Relaxed structures from a DFT study of interstitial H at the Si core of the basal 90° Shockley partial in SiC (P63mc)

They can include metastable forms and reference structures, such as a clean host or a free molecule. Learned potentials proposed many of the starting structures, and made any amorphous part.

The defect in the dipole's cell (C448HSi448, net moment 1 μB), relaxed in r2SCAN:
897
Lattice="19.5527 -20.1928 -1.5565 17.7566 20.1928 1.5522 0 0 12.3107" pbc="T T T"
Si 8.973 -2.387 -0.185
C 8.889 -5.506 -0.063
C 17.583 -17.965 -0.017
Si 19.374 -17.342 -0.011
C 19.458 -15.449 -0.012
Si 15.943 -14.794 -0.013
Si 21.246 -14.824 -0.013
C 15.972 -12.904 -0.013
C 21.285 -12.921 -0.014
Si 14.208 -12.274 -0.013
Si 19.514 -12.287 -0.013
Si 24.854 -12.31 -0.02
C 14.206 -10.401 -0.014
C 19.522 -10.396 -0.012
C 24.866 -10.398 -0.014
Si 12.43 -9.79 -0.015
Si 17.743 -9.765 -0.011
Si 23.085 -9.756 -0.012
Si 28.433 -9.76 -0.017
C 12.411 -7.916 -0.02
C 17.72 -7.873 -0.01
C 23.076 -7.845 -0.009
C 28.442 -7.832 -0.01
Si 8.883 -7.355 -0.036
Si 14.171 -7.282 -0.012
Si 19.489 -7.241 -0.009
Si 24.858 -7.199 -0.008
Si 30.234 -7.205 -0.019
C 14.129 -5.405 -0.008
C 19.434 -5.352 -0.005
C 24.828 -5.287 -0.001
C 30.26 -5.287 -0.023
Si 10.643 -4.888 -0.019
Si 5.409 -4.814 -0.022
Si 15.873 -4.748 -0.005
Si 21.198 -4.708 -0.005
Si 32.081 -4.689 -0.014
Si 26.617 -4.618 0.029
C 10.652 -3.057 -0.009
C 5.491 -2.928 -0.019
C 15.771 -2.857 0.003
C 21.078 -2.813 -0.003
C 32.163 -2.783 -0.02
Si 13.987 -2.254 0.004
Si 3.79 -2.239 0.01
Si 19.26 -2.198 0
Si 24.634 -2.119 0.017
Si 30.375 -2.107 -0.033
C 13.782 -0.366 0.029
C 19.042 -0.314 0.008
C 36.013 -0.304 -0.009
C 26.56 -2.682 0.089
C 4.056 -0.347 0.07
Si 5.933 0.242 0.122
Si 11.989 0.228 0.071
Si 27.165 0.537 0.359
Si 9.405 0.204 1.202
C 8.071 -3.03 1.362
Si 25.077 0.531 1.411
C 8.968 2.095 1.413
C 20.235 -17.98 1.531
C 22.122 -15.466 1.528
C 16.81 -15.431 1.524
Si 23.922 -14.851 1.521
Si 18.588 -14.807 1.525
C 13.328 -12.881 1.526
C 18.625 -12.912 1.526
C 23.955 -12.939 1.521
Si 16.859 -12.28 1.525
Si 22.18 -12.295 1.525
C 11.55 -10.41 1.525
C 16.861 -10.397 1.526
C 22.192 -10.395 1.527
C 27.54 -10.409 1.522
Si 9.773 -9.809 1.523
Si 15.085 -9.775 1.526
Si 20.409 -9.762 1.528
Si 25.761 -9.755 1.525
C 9.764 -7.944 1.511
C 15.063 -7.893 1.525
C 20.391 -7.862 1.53
C 25.762 -7.833 1.53
Si 11.529 -7.325 1.525
Si 16.824 -7.256 1.529
Si 22.167 -7.226 1.531
Si 27.549 -7.188 1.533
C 6.257 -5.458 1.515
C 11.508 -5.464 1.529
C 16.77 -5.371 1.533
C 22.117 -5.332 1.534
C 27.557 -5.268 1.544
Si 8.029 -4.879 1.457
Si 13.241 -4.787 1.53
Si 18.524 -4.727 1.534
Si 23.89 -4.677 1.536
Si 29.384 -4.656 1.53
C 2.889 -2.872 1.54
C 13.166 -2.896 1.543
C 18.408 -2.834 1.539
C 23.772 -2.783 1.542
C 29.455 -2.758 1.529
Si 6.372 -2.36 1.526
Si 11.395 -2.311 1.526
Si 16.606 -2.217 1.545
Si 21.934 -2.177 1.539
Si 33.118 -2.173 1.524
C 1.346 -0.318 1.549
C 21.686 -0.294 1.541
C 33.363 -0.28 1.496
Si 19.887 0.327 1.547
Si 35.164 0.337 1.521
Si 29.93 0.396 1.516
C 3.355 2.193 1.55
C 19.724 2.22 1.546
Si 5.184 2.796 1.543
Si 10.752 2.757 1.515
Si 16.153 2.822 1.548
Si 21.469 2.863 1.544
Si 31.863 2.895 1.539
C 5.25 4.697 1.535
C 10.688 4.66 1.531
C 16.068 4.712 1.544
C 21.397 4.747 1.547
C 31.924 4.781 1.54
Si 7.058 5.308 1.508
Si 12.47 5.316 1.54
Si 17.839 5.355 1.545
Si 28.428 5.459 1.544
C 7.079 7.23 1.526
C 12.444 7.227 1.541
C 17.799 7.25 1.544
C 23.12 7.28 1.547
C 28.428 7.323 1.54
Si 10.655 7.855 1.537
Si 16.014 7.87 1.543
Si 21.343 7.885 1.545
Si 26.652 7.915 1.546
C 10.659 9.773 1.541
C 16.007 9.765 1.543
C 21.329 9.763 1.542
C 26.644 9.775 1.537
Si 14.23 10.403 1.543
Si 19.559 10.394 1.543
Si 24.867 10.38 1.539
C 24.866 12.248 1.534
C 14.252 12.31 1.545
C 19.572 12.285 1.544
Si 16.041 12.929 1.545
Si 21.348 12.897 1.541
C 16.096 14.824 1.547
C 21.39 14.779 1.542
Si 17.892 15.449 1.548
Si 16.257 17.994 1.549
Si 27.66 -2.094 1.601
C 11.154 -0.421 1.593
C 16.385 -0.331 1.563
Si 3.153 0.302 1.566
Si 14.566 0.285 1.585
C 14.381 2.178 1.552
C 30.088 2.289 1.552
C 24.914 2.384 1.554
Si 26.665 2.991 1.596
C 26.667 4.846 1.57
Si 23.148 5.401 1.552
C 18.005 17.345 1.553
C 28.158 -0.239 1.723
C 6.745 -0.524 1.758
C 8.277 -0.528 2.471
Si 8.807 -2.359 2.905
Si 8.882 -7.342 3.045
C 8.878 -5.481 3.02
Si 10.617 -4.832 3.049
Si 24.68 -2.121 3.049
C 24.413 -0.237 3.011
C 30.822 -0.248 3.008
Si 32.567 0.362 3.047
Si 7.942 2.719 2.971
C 7.955 4.642 3.026
C 17.579 -17.963 3.062
Si 19.37 -17.341 3.067
C 19.456 -15.448 3.065
Si 15.955 -14.779 3.064
Si 21.244 -14.822 3.065
C 15.98 -12.895 3.065
C 21.284 -12.92 3.064
Si 14.212 -12.274 3.066
Si 19.513 -12.287 3.065
Si 24.856 -12.312 3.057
C 14.208 -10.402 3.065
C 19.521 -10.396 3.067
C 24.868 -10.4 3.063
Si 12.433 -9.794 3.063
Si 17.743 -9.766 3.066
Si 23.085 -9.757 3.066
Si 28.434 -9.761 3.063
C 12.418 -7.926 3.059
C 17.719 -7.874 3.068
C 23.076 -7.846 3.069
C 28.443 -7.833 3.071
Si 14.173 -7.283 3.063
Si 19.488 -7.242 3.069
Si 24.859 -7.201 3.069
Si 30.235 -7.206 3.074
C 14.132 -5.407 3.065
C 19.433 -5.353 3.073
C 24.831 -5.291 3.07
C 30.263 -5.289 3.081
Si 5.409 -4.82 3.064
Si 15.872 -4.746 3.072
Si 21.197 -4.709 3.073
Si 32.088 -4.696 3.072
Si 26.622 -4.624 3.073
C 5.496 -2.942 3.072
C 10.574 -2.937 3.056
C 15.767 -2.854 3.08
C 21.076 -2.817 3.076
C 32.183 -2.801 3.075
C 26.572 -2.69 3.072
Si 3.785 -2.249 3.079
Si 13.977 -2.248 3.087
Si 19.26 -2.2 3.078
Si 30.413 -2.112 3.066
C 3.973 -0.351 3.109
C 13.695 -0.366 3.142
C 19.041 -0.316 3.078
C 36.003 -0.302 3.072
Si 5.766 0.24 3.145
Si 0.506 0.321 3.091
Si 17.243 0.311 3.089
Si 22.554 0.358 3.056
C 6.069 2.13 3.066
C 11.661 2.12 3.087
C 17.07 2.204 3.085
C 22.357 2.245 3.086
C 32.716 2.256 3.071
C 27.533 2.378 3.139
Si 2.49 2.83 3.091
Si 13.452 2.783 3.091
Si 18.825 2.842 3.083
Si 24.074 2.927 3.103
Si 34.491 2.872 3.073
Si 29.283 3.002 3.086
C 13.377 4.681 3.081
C 18.742 4.729 3.083
C 24.034 4.798 3.102
C 29.304 4.853 3.078
Si 9.759 5.28 3.065
Si 15.157 5.335 3.083
Si 20.502 5.372 3.085
Si 25.784 5.447 3.103
Si 31.074 5.439 3.078
C 9.759 7.209 3.075
C 15.123 7.239 3.082
C 20.464 7.26 3.084
C 25.771 7.311 3.088
Si 7.979 7.863 3.069
Si 13.334 7.861 3.082
Si 18.684 7.877 3.083
Si 23.994 7.9 3.086
Si 29.313 7.92 3.08
C 13.333 9.768 3.082
C 18.673 9.764 3.082
C 23.983 9.766 3.08
Si 11.554 10.42 3.08
Si 16.899 10.399 3.082
Si 22.212 10.388 3.081
C 11.569 12.344 3.083
C 16.919 12.297 3.084
C 22.217 12.268 3.08
Si 18.7 12.917 3.083
Si 23.99 12.866 3.073
Si 13.367 12.952 3.083
C 18.754 14.807 3.086
C 13.412 14.852 3.083
Si 20.539 15.426 3.084
Si 15.222 15.467 3.085
C 15.329 17.366 3.086
Si 18.912 17.978 3.093
Si 11.818 0.22 3.188
Si 27.881 0.564 3.425
Si 8.339 0.213 4.293
C 8.057 -3.008 4.496
Si 29.977 0.546 4.465
C 8.796 2.081 4.502
C 20.233 -17.978 4.605
Si 22.04 -17.359 4.609
C 22.121 -15.464 4.602
C 16.809 -15.432 4.604
Si 18.588 -14.808 4.605
Si 23.921 -14.849 4.596
C 13.327 -12.884 4.605
C 18.626 -12.912 4.605
C 23.955 -12.938 4.596
Si 16.86 -12.279 4.605
Si 22.18 -12.295 4.602
C 11.551 -10.41 4.602
C 16.861 -10.396 4.606
C 22.192 -10.395 4.604
C 27.54 -10.41 4.599
Si 9.774 -9.81 4.598
Si 15.086 -9.773 4.604
Si 20.41 -9.761 4.605
Si 25.761 -9.754 4.603
C 9.765 -7.947 4.583
C 15.062 -7.89 4.604
C 20.392 -7.86 4.607
C 25.761 -7.831 4.608
Si 11.528 -7.323 4.589
Si 16.824 -7.256 4.607
Si 22.169 -7.223 4.608
Si 27.545 -7.182 4.61
C 6.257 -5.464 4.597
C 11.506 -5.459 4.582
C 16.77 -5.371 4.61
C 22.124 -5.327 4.61
C 27.537 -5.252 4.619
Si 8.02 -4.87 4.556
Si 13.247 -4.798 4.604
Si 18.525 -4.727 4.612
Si 23.902 -4.67 4.608
Si 29.34 -4.607 4.606
C 2.892 -2.867 4.62
C 13.18 -2.918 4.614
C 18.408 -2.834 4.616
C 23.806 -2.77 4.601
C 29.339 -2.63 4.6
Si 11.414 -2.365 4.627
Si 6.376 -2.3 4.608
Si 16.608 -2.217 4.619
Si 21.949 -2.175 4.607
Si 33.128 -2.173 4.607
C 1.361 -0.318 4.639
C 16.401 -0.331 4.626
C 21.69 -0.295 4.586
C 33.365 -0.281 4.601
Si 14.592 0.287 4.642
Si 19.889 0.326 4.606
Si 35.163 0.338 4.613
Si 25.121 0.391 4.612
C 3.369 2.188 4.633
C 14.397 2.18 4.624
C 19.722 2.219 4.621
C 24.969 2.284 4.632
C 30.151 2.396 4.612
Si 10.683 2.685 4.599
Si 5.204 2.782 4.627
Si 16.16 2.824 4.623
Si 21.465 2.863 4.623
Si 31.901 2.94 4.611
C 10.655 4.62 4.61
C 5.257 4.687 4.615
C 16.072 4.714 4.621
C 21.396 4.748 4.624
C 26.667 4.84 4.642
C 31.946 4.812 4.615
Si 7.065 5.294 4.587
Si 12.453 5.296 4.617
Si 17.841 5.356 4.622
Si 23.146 5.405 4.633
Si 28.431 5.453 4.626
C 7.081 7.222 4.604
C 12.436 7.216 4.618
C 17.8 7.251 4.621
C 23.118 7.281 4.627
C 28.429 7.319 4.62
Si 10.653 7.855 4.614
Si 16.014 7.87 4.62
Si 21.342 7.886 4.623
Si 26.652 7.913 4.625
C 10.659 9.773 4.618
C 16.008 9.765 4.621
C 21.329 9.763 4.62
C 26.644 9.773 4.615
Si 14.23 10.405 4.62
Si 19.558 10.394 4.621
Si 24.869 10.382 4.617
C 14.251 12.312 4.622
C 19.572 12.284 4.622
C 24.867 12.252 4.612
Si 16.041 12.93 4.622
Si 21.347 12.896 4.62
C 16.096 14.825 4.624
C 21.389 14.777 4.621
Si 17.892 15.45 4.625
C 18.004 17.349 4.631
Si 16.254 17.995 4.628
Si 27.386 -2.079 4.664
C 6.594 -0.404 4.687
Si 3.181 0.297 4.665
Si 26.675 2.985 4.659
C 11.023 -0.535 4.837
C 26.898 -0.24 4.781
C 9.481 -0.555 5.513
Si 8.973 -2.387 5.97
C 17.583 -17.964 6.139
Si 19.374 -17.342 6.144
C 19.458 -15.448 6.143
Si 15.945 -14.791 6.142
Si 21.246 -14.823 6.143
C 15.974 -12.902 6.143
C 21.286 -12.921 6.142
Si 14.21 -12.271 6.143
Si 19.514 -12.287 6.143
Si 24.854 -12.31 6.135
C 14.206 -10.399 6.142
C 19.522 -10.395 6.144
C 24.866 -10.398 6.141
Si 12.43 -9.79 6.141
Si 17.744 -9.764 6.144
Si 23.084 -9.756 6.143
Si 28.433 -9.76 6.139
C 12.412 -7.916 6.136
C 17.72 -7.872 6.145
C 23.075 -7.846 6.147
C 28.442 -7.831 6.146
Si 8.883 -7.355 6.12
Si 14.171 -7.282 6.143
Si 19.49 -7.24 6.147
Si 24.857 -7.199 6.147
Si 30.233 -7.203 6.139
C 8.889 -5.506 6.092
C 14.129 -5.406 6.147
C 19.435 -5.351 6.149
C 30.258 -5.283 6.135
Si 10.643 -4.888 6.136
Si 5.409 -4.814 6.134
Si 21.2 -4.706 6.149
Si 32.08 -4.687 6.143
C 10.652 -3.057 6.147
C 5.491 -2.928 6.136
C 21.083 -2.811 6.148
C 32.161 -2.78 6.137
Si 30.37 -2.103 6.127
C 24.228 -0.262 6.098
C 36.013 -0.303 6.147
C 30.65 -0.21 6.072
Si 22.483 0.352 6.134
Si 32.503 0.374 6.118
C 11.688 2.121 6.142
Si 7.953 2.723 6.09
C 7.959 4.645 6.125
Si 9.76 5.283 6.144
Si 7.979 7.863 6.146
C 24.828 -5.289 6.152
Si 15.873 -4.748 6.15
Si 26.621 -4.628 6.177
C 15.771 -2.857 6.158
C 26.564 -2.709 6.221
Si 13.987 -2.254 6.16
Si 3.79 -2.239 6.165
Si 19.263 -2.198 6.153
Si 24.648 -2.119 6.168
C 13.782 -0.366 6.184
C 4.056 -0.347 6.225
C 19.049 -0.313 6.155
Si 11.989 0.228 6.227
Si 0.501 0.322 6.165
Si 17.237 0.31 6.168
C 6.1 2.14 6.183
C 17.067 2.203 6.164
C 22.35 2.245 6.159
C 32.705 2.26 6.15
C 27.54 2.384 6.202
Si 13.464 2.795 6.154
Si 18.824 2.84 6.162
Si 24.084 2.903 6.165
Si 34.487 2.87 6.155
Si 29.293 2.968 6.164
C 13.382 4.688 6.156
C 18.741 4.728 6.161
C 24.038 4.78 6.168
C 29.304 4.833 6.163
Si 15.16 5.339 6.158
Si 20.501 5.37 6.163
Si 25.786 5.436 6.18
Si 31.073 5.434 6.157
C 9.76 7.211 6.152
C 15.124 7.24 6.158
C 20.464 7.259 6.162
C 25.771 7.304 6.166
Si 13.335 7.86 6.156
Si 18.684 7.877 6.161
Si 23.996 7.898 6.164
Si 29.313 7.921 6.158
C 13.334 9.766 6.158
C 18.673 9.764 6.16
C 23.984 9.765 6.157
Si 11.556 10.416 6.158
Si 16.899 10.399 6.16
Si 22.212 10.387 6.158
C 11.574 12.334 6.163
C 16.919 12.297 6.161
C 22.217 12.267 6.157
Si 13.369 12.95 6.163
Si 18.7 12.917 6.161
Si 23.991 12.863 6.152
C 13.417 14.849 6.166
C 18.754 14.808 6.163
Si 20.54 15.428 6.162
Si 15.225 15.466 6.165
C 15.335 17.365 6.167
Si 18.914 17.979 6.173
Si 5.933 0.242 6.277
Si 27.262 0.581 6.435
Si 9.405 0.204 7.357
C 8.071 -3.029 7.518
Si 8.029 -4.879 7.612
Si 25.035 0.414 7.617
C 8.968 2.095 7.568
C 20.234 -17.98 7.686
C 22.122 -15.466 7.683
C 16.81 -15.431 7.68
Si 23.922 -14.851 7.676
Si 18.588 -14.807 7.681
C 13.329 -12.88 7.681
C 18.626 -12.911 7.681
C 23.955 -12.939 7.676
Si 16.859 -12.279 7.681
Si 22.18 -12.295 7.68
C 11.55 -10.411 7.68
C 16.861 -10.397 7.682
C 22.192 -10.394 7.682
C 27.54 -10.408 7.677
Si 9.773 -9.809 7.678
Si 15.086 -9.775 7.682
Si 20.409 -9.761 7.683
Si 25.761 -9.754 7.68
C 9.765 -7.944 7.666
C 15.063 -7.892 7.681
C 20.391 -7.861 7.685
C 25.762 -7.832 7.685
Si 11.529 -7.326 7.681
Si 16.824 -7.256 7.684
Si 22.168 -7.225 7.686
Si 27.548 -7.186 7.689
C 6.256 -5.458 7.67
C 11.508 -5.464 7.684
C 16.771 -5.371 7.688
C 22.119 -5.329 7.689
C 27.554 -5.267 7.701
Si 13.241 -4.787 7.685
Si 18.526 -4.726 7.689
Si 23.893 -4.673 7.691
Si 29.376 -4.643 7.686
C 2.889 -2.872 7.696
C 13.166 -2.896 7.698
C 18.41 -2.833 7.693
C 23.775 -2.777 7.694
C 29.436 -2.74 7.685
Si 6.372 -2.36 7.681
Si 11.395 -2.311 7.682
Si 16.608 -2.216 7.699
Si 21.936 -2.173 7.692
Si 33.116 -2.172 7.679
Si 27.618 -2.064 7.748
H 26.032 -0.763 7.651
C 11.154 -0.421 7.748
C 1.346 -0.318 7.704
C 16.388 -0.331 7.716
C 21.681 -0.292 7.691
C 33.363 -0.279 7.652
Si 3.153 0.302 7.722
Si 14.567 0.285 7.739
Si 19.885 0.327 7.698
Si 35.164 0.337 7.677
Si 29.942 0.416 7.67
C 3.355 2.193 7.705
C 14.381 2.178 7.706
C 19.723 2.22 7.7
C 24.95 2.31 7.715
C 30.096 2.305 7.706
Si 5.184 2.796 7.699
Si 10.752 2.757 7.671
Si 16.152 2.821 7.703
Si 21.467 2.864 7.7
Si 31.869 2.903 7.695
C 5.25 4.697 7.69
C 10.688 4.66 7.686
C 16.067 4.712 7.699
C 21.397 4.747 7.702
C 26.669 4.833 7.724
C 31.928 4.786 7.695
Si 7.058 5.308 7.663
Si 12.47 5.316 7.695
Si 17.838 5.354 7.699
Si 23.15 5.393 7.707
Si 28.43 5.457 7.7
C 7.079 7.23 7.682
C 12.444 7.227 7.696
C 17.798 7.25 7.699
C 23.121 7.274 7.702
C 28.427 7.321 7.696
Si 10.655 7.855 7.693
Si 16.013 7.87 7.699
Si 21.343 7.883 7.7
Si 26.652 7.913 7.702
C 10.659 9.773 7.696
C 16.007 9.765 7.699
C 21.33 9.761 7.698
C 26.644 9.774 7.693
Si 14.23 10.403 7.699
Si 19.559 10.394 7.699
Si 24.868 10.38 7.695
C 24.866 12.248 7.69
C 14.252 12.31 7.701
C 19.573 12.285 7.699
Si 16.041 12.93 7.701
Si 21.348 12.896 7.697
C 16.096 14.824 7.703
C 21.39 14.778 7.697
Si 17.892 15.449 7.703
C 18.005 17.346 7.709
Si 16.257 17.994 7.705
Si 26.679 2.975 7.755
C 6.745 -0.524 7.913
C 28.162 -0.192 7.856
C 8.277 -0.528 8.626
Si 8.807 -2.359 9.061
Si 7.942 2.719 9.127
C 17.578 -17.964 9.218
Si 19.37 -17.341 9.223
C 19.455 -15.448 9.221
Si 15.953 -14.781 9.22
Si 21.244 -14.822 9.22
C 15.979 -12.896 9.221
C 21.284 -12.92 9.219
Si 14.211 -12.275 9.222
Si 19.513 -12.287 9.221
Si 24.856 -12.311 9.213
C 14.208 -10.403 9.221
C 19.521 -10.395 9.222
C 24.867 -10.399 9.219
Si 12.433 -9.795 9.219
Si 17.743 -9.766 9.222
Si 23.085 -9.756 9.221
Si 28.433 -9.759 9.219
C 12.418 -7.927 9.214
C 17.719 -7.873 9.223
C 23.076 -7.845 9.224
C 28.442 -7.83 9.228
Si 8.882 -7.342 9.2
Si 14.173 -7.283 9.218
Si 19.489 -7.241 9.225
Si 24.858 -7.198 9.224
Si 30.233 -7.202 9.229
C 8.878 -5.481 9.175
C 14.132 -5.406 9.22
C 19.433 -5.352 9.228
C 24.829 -5.288 9.227
C 30.26 -5.283 9.236
Si 5.409 -4.82 9.219
Si 10.617 -4.832 9.205
Si 15.873 -4.746 9.227
Si 21.198 -4.708 9.228
Si 32.085 -4.694 9.227
Si 26.619 -4.619 9.231
C 5.496 -2.942 9.227
C 10.574 -2.937 9.212
C 15.768 -2.853 9.235
C 21.077 -2.815 9.23
C 32.178 -2.798 9.23
C 26.561 -2.69 9.24
Si 3.785 -2.249 9.235
Si 13.978 -2.248 9.242
Si 19.26 -2.199 9.233
Si 24.663 -2.113 9.214
Si 30.405 -2.107 9.218
C 19.038 -0.315 9.233
C 36.003 -0.302 9.228
C 24.308 -0.237 9.22
C 30.819 -0.243 9.163
Si 0.506 0.321 9.247
Si 17.241 0.311 9.243
Si 22.508 0.359 9.233
Si 32.566 0.363 9.203
C 6.069 2.131 9.222
C 11.662 2.12 9.242
C 17.068 2.204 9.239
C 22.35 2.247 9.241
C 32.715 2.258 9.228
Si 2.49 2.83 9.247
Si 13.452 2.783 9.246
Si 18.823 2.842 9.237
Si 34.49 2.872 9.229
Si 29.288 3.006 9.246
C 7.955 4.642 9.181
C 13.377 4.681 9.236
C 18.741 4.729 9.238
C 29.306 4.856 9.235
Si 9.759 5.28 9.22
Si 15.157 5.335 9.239
Si 20.501 5.372 9.239
Si 31.076 5.44 9.234
C 9.759 7.209 9.23
C 15.122 7.239 9.238
C 20.464 7.26 9.238
C 25.771 7.304 9.243
Si 7.979 7.864 9.224
Si 13.333 7.861 9.237
Si 18.684 7.877 9.237
Si 23.996 7.898 9.239
Si 29.312 7.919 9.236
C 13.332 9.768 9.238
C 18.673 9.764 9.237
C 23.984 9.765 9.234
Si 11.553 10.421 9.236
Si 16.899 10.399 9.238
Si 22.212 10.387 9.236
C 11.568 12.345 9.239
C 16.919 12.297 9.239
C 22.217 12.267 9.235
Si 18.7 12.917 9.239
Si 23.99 12.866 9.228
Si 13.366 12.953 9.238
C 18.754 14.807 9.241
C 13.411 14.853 9.239
Si 20.539 15.426 9.239
Si 15.222 15.468 9.241
C 15.328 17.367 9.242
Si 18.912 17.978 9.248
C 3.973 -0.351 9.264
C 13.697 -0.366 9.297
Si 5.766 0.24 9.301
Si 11.819 0.22 9.343
C 27.54 2.385 9.304
Si 24.082 2.902 9.258
C 24.037 4.781 9.251
Si 25.786 5.436 9.258
Si 27.876 0.574 9.589
Si 8.339 0.213 10.448
Si 29.971 0.541 10.622
C 9.765 -7.947 10.738
Si 11.528 -7.323 10.744
C 11.507 -5.459 10.737
Si 8.02 -4.87 10.711
C 8.057 -3.008 10.651
C 8.796 2.081 10.658
Si 7.065 5.295 10.743
C 20.233 -17.979 10.76
Si 22.04 -17.359 10.764
C 22.121 -15.464 10.758
C 16.808 -15.434 10.759
Si 18.587 -14.809 10.761
Si 23.921 -14.849 10.751
C 13.325 -12.888 10.76
C 18.625 -12.913 10.76
C 23.955 -12.938 10.752
Si 16.859 -12.28 10.761
Si 22.18 -12.295 10.757
C 11.551 -10.41 10.757
C 16.861 -10.397 10.761
C 22.192 -10.394 10.76
C 27.539 -10.409 10.754
Si 9.774 -9.81 10.752
Si 15.085 -9.773 10.76
Si 20.41 -9.761 10.761
Si 25.761 -9.753 10.758
C 15.062 -7.89 10.759
C 20.392 -7.86 10.763
C 25.761 -7.83 10.763
Si 16.823 -7.255 10.762
Si 22.169 -7.223 10.764
Si 27.544 -7.178 10.768
C 6.257 -5.464 10.752
C 16.77 -5.371 10.765
C 22.122 -5.327 10.766
C 27.534 -5.244 10.78
Si 13.247 -4.798 10.759
Si 18.524 -4.726 10.767
Si 23.899 -4.671 10.766
Si 29.337 -4.602 10.762
C 2.892 -2.867 10.775
C 13.18 -2.918 10.769
C 18.408 -2.834 10.772
C 23.797 -2.773 10.766
C 29.334 -2.627 10.758
Si 11.414 -2.365 10.782
Si 6.376 -2.3 10.763
Si 16.609 -2.217 10.775
Si 21.939 -2.174 10.767
Si 33.127 -2.173 10.76
Si 27.374 -2.063 10.824
C 6.594 -0.404 10.842
C 1.361 -0.318 10.794
C 16.401 -0.331 10.782
C 21.66 -0.296 10.758
C 33.362 -0.281 10.757
Si 3.181 0.297 10.821
Si 14.592 0.287 10.797
Si 19.874 0.326 10.77
Si 35.161 0.338 10.769
Si 25.093 0.384 10.769
C 3.369 2.188 10.788
C 14.396 2.18 10.78
C 19.716 2.22 10.776
C 24.962 2.281 10.796
C 30.146 2.391 10.773
Si 10.683 2.685 10.754
Si 5.204 2.782 10.782
Si 16.16 2.824 10.778
Si 21.46 2.865 10.777
Si 31.897 2.938 10.77
Si 26.672 2.973 10.829
C 10.655 4.62 10.766
C 5.258 4.687 10.77
C 16.072 4.714 10.776
C 21.393 4.749 10.778
C 26.665 4.832 10.802
C 31.944 4.81 10.771
Si 12.453 5.296 10.772
Si 17.84 5.356 10.777
Si 23.144 5.406 10.78
Si 28.429 5.448 10.784
C 7.081 7.222 10.759
C 12.436 7.216 10.773
C 17.8 7.251 10.777
C 23.117 7.282 10.777
C 28.428 7.316 10.777
Si 10.653 7.856 10.77
Si 16.014 7.87 10.776
Si 21.341 7.886 10.777
Si 26.652 7.911 10.779
C 10.658 9.774 10.773
C 16.008 9.765 10.776
C 21.329 9.763 10.775
C 26.644 9.772 10.77
Si 14.23 10.405 10.775
Si 19.558 10.394 10.776
Si 24.869 10.381 10.772
C 14.251 12.313 10.777
C 19.572 12.284 10.777
C 24.867 12.252 10.767
Si 16.041 12.93 10.777
Si 21.347 12.896 10.775
C 16.096 14.825 10.779
C 21.389 14.777 10.776
Si 17.892 15.45 10.78
C 18.004 17.349 10.786
Si 16.253 17.995 10.783
C 26.88 -0.23 10.935
C 11.023 -0.535 10.992
C 9.482 -0.555 11.668
C 30.645 -0.215 12.228
Si 7.953 2.723 12.245
C 24.224 -0.264 12.276
Si 0.501 0.322 12.32
Si 17.233 0.31 12.327
Si 22.478 0.348 12.295
Si 32.5 0.372 12.275
C 6.1 2.14 12.338
C 11.688 2.121 12.298
C 17.066 2.204 12.321
C 22.345 2.245 12.311
C 32.703 2.258 12.307
Si 13.464 2.795 12.31
Si 18.823 2.84 12.318
Si 24.066 2.931 12.314
Si 29.272 2.947 12.326
Si 34.485 2.868 12.311
C 7.959 4.645 12.28
C 13.382 4.688 12.312
C 18.741 4.728 12.317
C 24.029 4.8 12.315
C 29.296 4.82 12.321
Si 9.76 5.283 12.3
Si 15.16 5.339 12.313
Si 20.501 5.371 12.318
Si 25.784 5.441 12.334
Si 31.066 5.426 12.312
C 9.76 7.211 12.307
C 15.124 7.24 12.314
C 20.464 7.26 12.317
C 25.771 7.308 12.321
Si 7.979 7.864 12.301
Si 13.335 7.86 12.311
Si 18.684 7.877 12.316
Si 23.995 7.899 12.317
Si 29.312 7.92 12.313
C 13.334 9.766 12.313
C 18.673 9.764 12.315
C 23.984 9.766 12.312
Si 11.556 10.416 12.313
Si 16.899 10.399 12.315
Si 22.212 10.387 12.314
C 11.574 12.334 12.316
C 16.919 12.297 12.316
C 22.217 12.267 12.313
Si 13.369 12.95 12.317
Si 18.7 12.917 12.316
Si 23.991 12.863 12.307
C 13.417 14.85 12.32
C 18.754 14.808 12.318
Si 20.54 15.428 12.317
Si 15.225 15.466 12.319
C 15.334 17.365 12.322
Si 18.914 17.979 12.328
C 27.518 2.353 12.378
